Relaxed structures: P6222 NbSi2(10-10) on I-42d CdSnP2(110)

3 cells of NbSi2(10-10) on 2 of CdSnP2(110), with [1-21-3] along [1-10]; the film is strained by +3.3% and −0.9% in the plane and −0.4% along its normal. The learned potential PET-MAD placed the film on the substrate, for up to three pairs of terminations. DFT then relaxed up to 6 Å on each side of the interface, with the rest of the substrate held and the rest of the film rigid, and the same atoms of each slab alone.

The interface (22 Cd, 27 Nb, 44 P, 54 Si and 22 Sn atoms), relaxed in r2SCAN+rVV10:
169
Lattice="4.8981 6.7749 0 -9.371 6.7749 0 0 0 48" pbc="T T F"
P -4.746 6.079 6.931
P 2.388 6.079 6.931
P -0.136 2.598 7.204
P -2.372 9.373 7.204
Cd -4.974 3.69 7.705
Cd 2.161 3.69 7.705
Sn -2.649 6.942 7.728
Sn 4.486 6.942 7.728
Cd -5.749 6.757 9.242
Cd 1.385 6.757 9.242
P -3.514 2.551 9.44
Sn -1.154 3.425 9.358
P -8.188 5.945 9.353
P -1.054 5.945 9.353
P -5.75 9.326 9.44
Sn -3.391 10.2 9.358
P 0.04 2.584 11.435
P -2.197 9.359 11.435
Cd -0.013 0.014 11.501
Sn 2.427 3.386 11.489
P -4.672 5.911 11.467
P 2.462 5.911 11.467
Cd -2.25 6.789 11.501
Sn 0.19 10.161 11.489
P -5.77 9.289 13.526
P 1.365 9.289 13.526
Cd -1.118 3.388 13.559
P -8.18 5.955 13.592
P -1.046 5.955 13.592
Sn -5.804 6.775 13.559
Sn 1.331 6.775 13.559
Cd -3.355 10.162 13.559
Sn 0 0 15.649
Cd -4.686 3.388 15.649
Cd 2.449 3.387 15.649
P -4.613 5.955 15.616
P 2.521 5.955 15.616
Sn -2.237 6.775 15.649
P 0.034 2.514 15.682
P -2.203 9.289 15.682
Sn -1.118 3.388 17.739
P -1.084 5.902 17.706
Cd -5.804 6.775 17.739
Cd 1.331 6.775 17.739
Sn -3.355 10.162 17.739
P -3.321 12.676 17.706
P -3.495 2.567 17.772
P -5.731 9.342 17.772
Cd 0 0 19.829
P 0.072 2.567 19.796
Sn -4.686 3.388 19.829
Sn 2.449 3.387 19.829
Cd -2.237 6.775 19.829
P -2.164 9.342 19.796
P -4.652 5.902 19.862
P 2.483 5.901 19.862
Cd -1.118 3.388 21.919
Sn -5.804 6.775 21.919
Sn 1.331 6.775 21.919
P -5.77 9.289 21.886
P 1.365 9.289 21.886
Cd -3.355 10.162 21.919
P -8.18 5.955 21.952
P -1.046 5.955 21.952
P 0.128 2.497 23.973
P -4.636 5.954 24.004
P 2.51 5.952 23.977
Sn -2.272 6.841 23.982
Sn 4.874 6.772 23.971
Cd 0.149 10.139 23.99
Cd -6.814 10.161 24.038
P -2.288 9.347 24.125
Sn -1.176 3.348 25.926
P -1.075 5.87 25.947
Cd -5.874 6.933 26.028
P 1.368 9.235 26.047
P -3.322 12.639 26.015
Cd 1.39 6.65 26.212
P -5.838 9.473 26.291
Sn -3.396 10.099 26.303
Sn 2.242 4.351 27.838
Cd -8.714 7.347 27.925
P -0.01 2.985 28.129
Sn -4.313 3.562 28.239
Cd -1.996 5.94 28.283
P -4.842 6.143 28.263
P -1.919 9.092 28.266
P 2.657 7.377 29.429
Nb -1.928 3.245 29.922
Nb -3.598 7.817 29.937
Nb -5.021 12.387 30.02
Si 2.67 3.729 30.505
Si -5.396 6.048 30.462
Si -8.104 7.322 30.495
Si -1.947 9.706 30.528
Si -0.406 5.189 30.566
Si 0.989 8.336 30.654
Si -2.837 5.571 31.077
Si -4.303 10.088 31.149
Si -1.023 1.056 31.3
Nb 1.844 5.962 31.76
Nb -1.109 7.492 31.831
Nb -6.062 8.222 31.843
Nb 0.492 3.014 31.889
Nb -4.592 3.735 31.884
Nb -2.544 11.961 31.88
Si -2.065 3.362 32.656
Si -3.582 7.833 32.668
Si -5.046 12.365 32.682
Si -0.288 5.184 33.247
Si 2.563 3.796 33.276
Si -5.334 6.024 33.269
Si -8.151 7.423 33.288
Si 1.06 8.312 33.263
Si -1.785 9.667 33.278
Nb -1.31 1.091 33.943
Nb -2.813 5.592 33.938
Nb -4.3 10.119 33.933
Si 0.43 3.016 34.55
Si 1.83 5.95 34.53
Si -4.565 3.685 34.557
Si -1.07 7.516 34.555
Si -6.039 8.196 34.555
Si -2.565 12.034 34.573
Si -2.068 3.352 35.268
Si -3.55 7.859 35.264
Si -5.049 12.376 35.278
Nb 2.566 3.725 35.977
Nb -0.306 5.223 35.978
Nb -5.315 5.983 35.977
Nb -8.186 7.482 35.978
Nb 1.074 8.242 35.977
Nb -1.797 9.74 35.978
Si -1.319 1.09 36.752
Si -2.81 5.607 36.752
Si -4.301 10.123 36.752
Si 0.437 2.907 37.363
Si -4.563 3.784 37.36
Si 1.826 6.043 37.36
Si -1.054 7.424 37.363
Si -6.054 8.301 37.36
Si -2.545 11.94 37.363
Nb -2.063 3.347 38.014
Nb -3.554 7.863 38.014
Nb -5.045 12.38 38.014
Si 2.541 3.659 38.614
Si -0.277 5.294 38.612
Si -5.339 5.917 38.614
Si -8.157 7.552 38.612
Si 1.05 8.175 38.614
Si -1.768 9.81 38.612
Si -1.32 1.086 39.427
Si -2.811 5.602 39.427
Si -4.302 10.119 39.427
Nb 0.429 2.995 40.063
Nb -4.555 3.682 40.063
Nb 1.835 5.941 40.063
Nb -1.062 7.511 40.063
Nb -6.046 8.199 40.063
Nb -2.553 12.028 40.063
Si -2.064 3.341 40.752
Si -3.555 7.858 40.752
Si -5.046 12.374 40.752
Si -0.57 5.264 41.111
Si -5.04 5.929 41.112
Si -8.45 7.523 41.111
Si 1.349 8.187 41.112
Si -2.061 9.781 41.111
Si -6.531 10.445 41.112

The strained slab of P6222 NbSi2(10-10) alone (27 Nb and 54 Si atoms), relaxed in r2SCAN+rVV10:
81
Lattice="4.8981 6.7749 0 -9.371 6.7749 0 0 0 25.6" pbc="T T F"
Nb -2.08 3.34 7.263
Nb -3.571 7.857 7.263
Nb -5.062 12.373 7.263
Si 2.615 3.813 7.72
Si -0.384 5.124 7.718
Si -5.265 6.072 7.72
Si -8.264 7.383 7.718
Si 1.124 8.33 7.72
Si -1.875 9.641 7.718
Si -1.334 1.082 8.335
Si -2.825 5.598 8.335
Si -4.316 10.115 8.335
Nb 0.422 2.943 9.041
Nb -4.582 3.737 9.041
Nb 1.807 5.995 9.041
Nb -1.069 7.46 9.041
Nb -6.073 8.253 9.041
Nb -2.56 11.976 9.041
Si -2.08 3.34 9.883
Si -3.571 7.857 9.883
Si -5.062 12.373 9.884
Si 2.538 3.776 10.438
Si -0.309 5.162 10.438
Si -5.342 6.035 10.438
Si -8.189 7.42 10.438
Si 1.047 8.293 10.438
Si -1.8 9.679 10.438
Nb -1.335 1.082 11.153
Nb -2.825 5.598 11.153
Nb -4.316 10.115 11.153
Si 0.423 3.004 11.753
Si -4.584 3.677 11.752
Si 1.806 5.935 11.752
Si -1.068 7.52 11.752
Si -6.075 8.193 11.752
Si -2.559 12.037 11.753
Si -2.08 3.341 12.474
Si -3.571 7.857 12.474
Si -5.062 12.374 12.474
Nb 2.55 3.72 13.179
Nb -0.321 5.219 13.18
Nb -5.33 5.979 13.179
Nb -8.201 7.477 13.18
Nb 1.059 8.237 13.179
Nb -1.812 9.736 13.18
Si -1.335 1.085 13.954
Si -2.826 5.602 13.954
Si -4.317 10.119 13.954
Si 0.422 2.902 14.564
Si -4.578 3.78 14.562
Si 1.811 6.038 14.562
Si -1.069 7.419 14.564
Si -6.069 8.296 14.562
Si -2.56 11.936 14.564
Nb -2.079 3.342 15.216
Nb -3.57 7.859 15.216
Nb -5.061 12.376 15.216
Si 2.526 3.654 15.815
Si -0.293 5.289 15.814
Si -5.354 5.912 15.815
Si -8.173 7.547 15.814
Si 1.035 8.171 15.815
Si -1.784 9.806 15.814
Si -1.335 1.081 16.628
Si -2.826 5.598 16.628
Si -4.317 10.114 16.628
Nb 0.414 2.99 17.265
Nb -4.57 3.678 17.265
Nb 1.819 5.936 17.265
Nb -1.077 7.507 17.265
Nb -6.061 8.194 17.265
Nb -2.568 12.023 17.265
Si -2.079 3.337 17.954
Si -3.57 7.853 17.954
Si -5.061 12.37 17.954
Si -0.585 5.26 18.313
Si -5.055 5.924 18.314
Si -8.465 7.518 18.313
Si 1.334 8.182 18.314
Si -2.076 9.777 18.313
Si -6.546 10.441 18.314

The interface (22 Cd, 27 Nb, 44 P, 54 Si and 22 Sn atoms), relaxed in r2SCAN+rVV10:
169
Lattice="4.8981 6.7749 0 -9.371 6.7749 0 0 0 48" pbc="T T F"
P -4.746 6.079 6.845
P 2.388 6.079 6.845
P -0.136 2.598 7.119
P -2.372 9.373 7.119
Cd -4.974 3.69 7.62
Cd 2.161 3.69 7.62
Sn -2.649 6.942 7.643
Sn 4.486 6.942 7.643
Cd -5.749 6.757 9.156
Cd 1.385 6.757 9.156
Sn -1.154 3.425 9.272
P -8.188 5.945 9.267
P -1.054 5.945 9.267
Sn -3.391 10.2 9.272
P -3.514 2.551 9.354
P -5.75 9.326 9.354
P 0.04 2.584 11.349
P -2.197 9.359 11.349
Cd -0.013 0.014 11.415
Sn 2.427 3.386 11.403
P -4.672 5.911 11.381
P 2.462 5.911 11.381
Cd -2.25 6.789 11.415
Sn 0.19 10.161 11.403
P -5.77 9.289 13.44
P 1.365 9.289 13.44
Cd -1.118 3.388 13.473
P -8.18 5.955 13.506
P -1.046 5.955 13.506
Sn -5.804 6.775 13.473
Sn 1.331 6.775 13.473
Cd -3.355 10.162 13.473
P -4.613 5.955 15.53
P 2.521 5.955 15.53
Sn 0 0 15.563
P 0.034 2.514 15.596
Cd -4.686 3.388 15.563
Cd 2.449 3.387 15.563
Sn -2.237 6.775 15.563
P -2.203 9.289 15.596
P -1.084 5.902 17.62
P -3.321 12.676 17.62
P -3.495 2.567 17.686
Sn -1.118 3.388 17.653
Cd -5.804 6.775 17.653
Cd 1.331 6.775 17.653
P -5.731 9.342 17.686
Sn -3.355 10.162 17.653
Cd 0 0 19.743
P 0.072 2.567 19.71
Sn -4.686 3.388 19.743
Sn 2.449 3.387 19.743
Cd -2.237 6.775 19.743
P -2.164 9.342 19.71
P -4.652 5.902 19.776
P 2.483 5.901 19.776
Cd -1.118 3.388 21.833
Sn -5.804 6.775 21.833
Sn 1.331 6.775 21.833
P -5.77 9.289 21.8
P 1.365 9.289 21.8
Cd -3.355 10.162 21.833
P -8.18 5.955 21.866
P -1.046 5.955 21.866
Cd 2.353 3.531 23.823
P -4.522 5.837 23.802
P -2.037 9.281 23.84
Sn -2.18 6.78 23.925
Sn 4.784 6.809 23.883
P -0.009 2.561 24.007
Cd -4.503 3.278 24.045
P 2.382 6.072 24.021
Cd -5.92 6.71 25.677
P -5.622 9.289 25.686
Sn -3.293 10.145 25.8
P -3.437 12.659 25.912
Sn -1.137 3.433 26.115
P -1.139 5.99 26.083
P -3.49 2.622 26.304
Cd 1.363 6.795 26.427
Cd -2.835 6.941 27.816
P -2.078 9.514 27.994
P 0.484 2.823 28.055
Sn -6.261 9.277 28.104
Cd -4.671 12.632 28.127
P -5.576 6.801 28.23
Sn -4.294 3.598 28.593
P 2.202 6.093 28.872
Si -0.286 1.299 29.585
Si 0.663 4.524 29.584
Si -3.289 10.622 29.594
Si -7.124 6.168 29.714
Si -0.631 8.079 29.681
Si -1.589 5.649 29.805
Nb -4.341 6.022 30.327
Nb 1.916 8.272 30.392
Nb -5.894 10.77 30.364
Si -7.608 8.733 30.935
Si -1.314 3.463 31.004
Si -2.718 7.916 31.087
Si -1.243 11.054 31.081
Si 0.293 6.455 31.226
Si -4.27 12.544 31.218
Si -5.152 8.376 31.483
Si -3.676 3.825 31.648
Si 2.71 6.125 31.712
Nb -0.428 1.262 32.329
Nb 0.953 4.182 32.303
Nb -6.924 6.52 32.325
Nb -3.412 10.232 32.328
Nb -1.93 5.706 32.407
Nb -0.553 8.753 32.362
Si -4.423 6.114 33.113
Si 1.96 8.363 33.136
Si -5.919 10.619 33.123
Si -1.155 3.441 33.777
Si 0.176 6.533 33.817
Si -2.65 7.945 33.778
Si -7.684 8.777 33.765
Si -1.316 11.051 33.785
Si -4.132 12.456 33.793
Nb -3.69 3.85 34.426
Nb 2.705 6.113 34.438
Nb -5.164 8.371 34.398
Si -0.448 1.263 35.093
Si 0.968 4.183 35.092
Si -1.939 5.78 35.093
Si -6.912 6.441 35.092
Si -0.523 8.699 35.092
Si -3.429 10.297 35.093
Si -4.428 6.11 35.76
Si 1.961 8.369 35.76
Si -5.919 10.627 35.76
Nb -1.178 3.473 36.486
Nb 0.202 6.491 36.486
Nb -2.669 7.99 36.486
Nb -7.678 8.749 36.486
Nb -1.289 11.008 36.486
Nb -4.16 12.507 36.486
Si -3.683 3.853 37.272
Si 2.706 6.112 37.272
Si -5.174 8.37 37.272
Si -0.397 1.162 37.906
Si 0.915 4.283 37.899
Si -1.888 5.678 37.906
Si -6.965 6.541 37.899
Si -0.576 8.8 37.899
Si -3.379 10.195 37.906
Nb -4.426 6.11 38.505
Nb 1.963 8.368 38.505
Nb -5.917 10.627 38.505
Si -1.229 3.523 39.283
Si 0.256 6.435 39.282
Si -2.72 8.039 39.283
Si -7.624 8.693 39.282
Si -1.235 10.951 39.282
Si -4.211 12.556 39.283
Si -3.68 3.85 39.877
Si 2.709 6.108 39.877
Si -5.171 8.367 39.877
Nb -0.463 1.264 40.524
Nb 0.98 4.179 40.52
Nb -1.954 5.78 40.524
Nb -6.9 6.437 40.52
Nb -0.511 8.695 40.52
Nb -3.445 10.297 40.524
Si -4.43 6.085 41.207
Si 1.959 8.344 41.207
Si -5.921 10.602 41.207

The strained slab of P6222 NbSi2(10-10) alone (27 Nb and 54 Si atoms), relaxed in r2SCAN+rVV10:
81
Lattice="4.8981 6.7749 0 -9.371 6.7749 0 0 0 25.6" pbc="T T F"
Si -0.599 1.896 6.901
Si 1.073 3.582 6.891
Si -6.807 5.839 6.891
Si -2.091 6.413 6.901
Si -0.418 8.099 6.891
Si -3.581 10.928 6.902
Nb -4.452 6.116 7.829
Nb 1.938 8.374 7.829
Nb -5.942 10.632 7.829
Si -1.298 3.487 8.538
Si 0.258 6.487 8.523
Si -2.789 8.004 8.538
Si -7.622 8.746 8.523
Si -1.233 11.004 8.523
Si -4.279 12.52 8.538
Si -3.712 3.858 8.998
Si 2.677 6.116 8.997
Si -5.203 8.375 8.998
Nb -0.474 1.225 9.744
Nb 0.934 4.233 9.742
Nb -1.966 5.742 9.744
Nb -6.946 6.491 9.742
Nb -0.556 8.749 9.742
Nb -3.456 10.258 9.744
Si -4.456 6.116 10.545
Si 1.933 8.374 10.545
Si -5.947 10.632 10.545
Si -1.184 3.437 11.185
Si 0.154 6.536 11.182
Si -2.675 7.953 11.185
Si -7.726 8.795 11.182
Si -1.337 11.053 11.182
Si -4.166 12.47 11.185
Nb -3.711 3.857 11.807
Nb 2.678 6.116 11.807
Nb -5.202 8.374 11.807
Si -0.477 1.268 12.486
Si 0.939 4.188 12.485
Si -1.968 5.785 12.486
Si -6.941 6.446 12.485
Si -0.552 8.704 12.485
Si -3.459 10.302 12.486
Si -4.457 6.115 13.154
Si 1.932 8.373 13.154
Si -5.948 10.632 13.154
Nb -1.208 3.478 13.879
Nb 0.173 6.496 13.879
Nb -2.699 7.995 13.879
Nb -7.707 8.754 13.879
Nb -1.318 11.013 13.879
Nb -4.19 12.511 13.879
Si -3.712 3.858 14.665
Si 2.677 6.117 14.665
Si -5.203 8.375 14.665
Si -0.426 1.167 15.299
Si 0.886 4.288 15.293
Si -1.917 5.683 15.299
Si -6.994 6.546 15.293
Si -0.605 8.805 15.293
Si -3.408 10.2 15.299
Nb -4.456 6.115 15.899
Nb 1.934 8.373 15.899
Nb -5.946 10.632 15.899
Si -1.258 3.528 16.676
Si 0.227 6.439 16.675
Si -2.749 8.044 16.676
Si -7.653 8.698 16.675
Si -1.264 10.956 16.675
Si -4.24 12.561 16.676
Si -3.709 3.855 17.27
Si 2.68 6.113 17.27
Si -5.2 8.371 17.27
Nb -0.492 1.269 17.917
Nb 0.951 4.184 17.914
Nb -1.983 5.785 17.917
Nb -6.929 6.442 17.914
Nb -0.54 8.7 17.914
Nb -3.474 10.302 17.917
Si -4.459 6.09 18.6
Si 1.93 8.349 18.6
Si -5.95 10.607 18.6

The interface (22 Cd, 27 Nb, 44 P, 54 Si and 22 Sn atoms), relaxed in r2SCAN+rVV10:
169
Lattice="4.8981 6.7749 0 -9.371 6.7749 0 0 0 48" pbc="T T F"
P -4.746 6.079 6.746
P 2.388 6.079 6.746
P -0.136 2.598 7.019
P -2.372 9.373 7.019
Cd -4.974 3.69 7.52
Cd 2.161 3.69 7.52
Sn -2.649 6.942 7.543
Sn 4.486 6.942 7.543
Cd -5.749 6.757 9.056
Cd 1.385 6.757 9.056
Sn -1.154 3.425 9.173
P -8.188 5.945 9.168
P -1.054 5.945 9.168
Sn -3.391 10.2 9.173
P -3.514 2.551 9.255
P -5.75 9.326 9.255
P 0.04 2.584 11.249
P -2.197 9.359 11.249
Cd -0.013 0.014 11.316
Sn 2.427 3.386 11.304
P -4.672 5.911 11.282
P 2.462 5.911 11.282
Cd -2.25 6.789 11.316
Sn 0.19 10.161 11.304
P -5.77 9.289 13.341
P 1.365 9.289 13.341
Cd -1.118 3.388 13.373
P -8.18 5.955 13.406
P -1.046 5.955 13.406
Sn -5.804 6.775 13.373
Sn 1.331 6.775 13.373
Cd -3.355 10.162 13.373
P -4.613 5.955 15.431
P 2.521 5.955 15.431
Sn 0 0 15.464
P 0.034 2.514 15.496
Cd -4.686 3.388 15.464
Cd 2.449 3.387 15.464
Sn -2.237 6.775 15.464
P -2.203 9.289 15.496
P -1.084 5.902 17.521
P -3.321 12.676 17.521
P -3.495 2.567 17.586
Sn -1.118 3.388 17.554
Cd -5.804 6.775 17.554
Cd 1.331 6.775 17.554
P -5.731 9.342 17.586
Sn -3.355 10.162 17.554
Cd 0 0 19.644
P 0.072 2.567 19.611
Sn -4.686 3.388 19.644
Sn 2.449 3.387 19.644
Cd -2.237 6.775 19.644
P -2.164 9.342 19.611
P -4.652 5.902 19.677
P 2.483 5.901 19.677
Cd -1.118 3.388 21.734
Sn -5.804 6.775 21.734
Sn 1.331 6.775 21.734
P -5.77 9.289 21.701
P 1.365 9.289 21.701
Cd -3.355 10.162 21.734
P -8.18 5.955 21.767
P -1.046 5.955 21.767
Cd -4.611 3.408 23.803
Cd 2.366 3.445 23.754
P -4.598 5.954 23.782
Sn -2.202 6.741 23.846
Sn 4.825 6.806 23.808
P -2.094 9.254 23.771
P -0.02 2.546 23.904
P 2.444 5.993 23.853
Cd -5.951 6.876 25.729
Sn -3.373 10.136 25.709
P -5.725 9.392 25.799
P -3.396 12.642 25.834
P -3.444 2.567 25.897
P -1.1 5.93 25.989
Sn -1.041 3.386 26.074
Cd 1.358 6.814 26.099
Sn 0.072 10.194 27.82
P 0.524 2.326 27.858
P -5.079 5.926 27.93
Cd -2.618 6.675 27.931
P -2.402 9.315 27.877
Sn -6.467 10.142 28.084
Cd -8.802 6.528 28.248
P 1.946 5.691 28.343
Si -3.504 9.989 29.842
Si 3.5 5.981 29.945
Si 0.729 3.041 30.021
Si -5.943 5.864 30.018
Si -3.845 3.11 30.148
Si -1.227 5.855 30.056
Si -7.193 7.888 30.676
Si 2.353 7.943 30.713
Si -2.444 7.948 30.775
Nb 1.106 5.608 31.142
Nb -5.969 10.155 31.09
Nb -3.507 12.368 31.138
Nb -1.408 3.463 31.312
Nb -3.654 5.637 31.277
Nb -1.221 10.222 31.352
Si -4.82 7.911 31.941
Si -0.036 7.92 31.928
Si -0.183 1.164 31.953
Si 3.506 5.626 32.614
Si -3.657 10.168 32.637
Si -3.801 3.421 32.723
Si 0.969 3.45 32.666
Si -5.964 5.673 32.697
Si -1.208 5.7 32.654
Nb -7.197 7.933 33.33
Nb -2.437 7.93 33.394
Nb 2.324 7.92 33.36
Si -5.924 10.183 33.939
Si -3.576 12.442 33.93
Si -1.306 3.413 33.964
Si -3.701 5.675 33.972
Si 1.053 5.676 33.96
Si -1.171 10.184 33.984
Si -0.198 1.153 34.633
Si -4.822 7.931 34.635
Si -0.052 7.928 34.651
Nb -3.725 3.415 35.375
Nb 1.032 3.415 35.375
Nb -6.047 5.672 35.374
Nb -1.291 5.672 35.374
Nb 3.465 5.672 35.374
Nb -3.583 10.19 35.375
Si -7.19 7.932 36.135
Si -2.434 7.932 36.135
Si 2.322 7.932 36.135
Si -1.409 3.418 36.785
Si -3.607 5.671 36.781
Si 1.149 5.671 36.781
Si -6.024 10.193 36.785
Si -1.267 10.193 36.785
Si -3.466 12.446 36.781
Nb -0.2 1.157 37.414
Nb -4.815 7.932 37.414
Nb -0.058 7.932 37.414
Si -3.687 3.418 38.098
Si 1.069 3.418 38.098
Si -6.089 5.671 38.097
Si -1.332 5.671 38.097
Si 3.424 5.671 38.097
Si -3.546 10.193 38.098
Si -7.194 7.931 38.694
Si -2.437 7.931 38.694
Si 2.319 7.931 38.694
Nb -1.359 3.399 39.473
Nb -3.661 5.689 39.472
Nb 1.095 5.689 39.472
Nb -5.974 10.174 39.473
Nb -1.218 10.174 39.473
Nb -3.519 12.464 39.472
Si -0.207 1.151 40.265
Si -4.821 7.926 40.265
Si -0.065 7.926 40.265
Si -3.67 3.387 40.821
Si 1.087 3.387 40.821
Si -6.104 5.715 40.814
Si -1.348 5.715 40.814
Si 3.409 5.715 40.814
Si -3.528 10.162 40.821
Nb -7.197 7.935 41.306
Nb -2.441 7.935 41.306
Nb 2.316 7.935 41.306

The strained slab of P6222 NbSi2(10-10) alone (27 Nb and 54 Si atoms), relaxed in r2SCAN+rVV10:
81
Lattice="4.8981 6.7749 0 -9.371 6.7749 0 0 0 25.6" pbc="T T F"
Si -3.873 3.184 7.203
Si 0.884 3.184 7.203
Si -5.95 5.908 7.203
Si -1.193 5.908 7.203
Si 3.563 5.908 7.203
Si -3.731 9.959 7.203
Si -7.219 7.934 7.704
Si -2.463 7.933 7.704
Si 2.293 7.933 7.704
Nb -1.415 3.437 8.292
Nb -3.651 5.654 8.291
Nb 1.105 5.654 8.291
Nb -6.03 10.212 8.292
Nb -1.273 10.212 8.292
Nb -3.509 12.429 8.291
Si -0.226 1.158 9.016
Si -4.841 7.933 9.016
Si -0.084 7.933 9.016
Si -3.816 3.423 9.726
Si 0.94 3.423 9.726
Si -6.007 5.667 9.726
Si -1.25 5.667 9.726
Si 3.506 5.667 9.726
Si -3.675 10.198 9.726
Nb -7.219 7.933 10.397
Nb -2.462 7.933 10.397
Nb 2.294 7.933 10.397
Si -1.332 3.404 11.004
Si -3.734 5.685 11.004
Si 1.022 5.685 11.004
Si -5.947 10.179 11.004
Si -1.19 10.179 11.004
Si -3.592 12.46 11.004
Si -0.226 1.157 11.696
Si -4.84 7.932 11.696
Si -0.084 7.932 11.696
Nb -3.75 3.416 12.415
Nb 1.007 3.416 12.415
Nb -6.073 5.673 12.414
Nb -1.316 5.673 12.414
Nb 3.44 5.673 12.414
Nb -3.608 10.191 12.415
Si -7.216 7.934 13.174
Si -2.459 7.934 13.174
Si 2.297 7.934 13.174
Si -1.434 3.42 13.825
Si -3.633 5.673 13.821
Si 1.124 5.673 13.821
Si -6.049 10.195 13.825
Si -1.293 10.195 13.825
Si -3.491 12.448 13.821
Nb -0.225 1.159 14.454
Nb -4.84 7.934 14.454
Nb -0.084 7.934 14.454
Si -3.713 3.42 15.138
Si 1.044 3.419 15.138
Si -6.114 5.673 15.137
Si -1.358 5.673 15.137
Si 3.399 5.672 15.137
Si -3.571 10.194 15.138
Si -7.219 7.932 15.734
Si -2.463 7.932 15.734
Si 2.294 7.932 15.734
Nb -1.385 3.4 16.513
Nb -3.686 5.69 16.511
Nb 1.07 5.69 16.511
Nb -6 10.175 16.513
Nb -1.243 10.175 16.513
Nb -3.545 12.465 16.511
Si -0.232 1.152 17.304
Si -4.847 7.927 17.304
Si -0.09 7.927 17.304
Si -3.695 3.388 17.861
Si 1.061 3.388 17.861
Si -6.129 5.717 17.854
Si -1.373 5.717 17.854
Si 3.384 5.717 17.854
Si -3.554 10.163 17.861
Nb -7.222 7.936 18.346
Nb -2.466 7.936 18.346
Nb 2.29 7.936 18.346
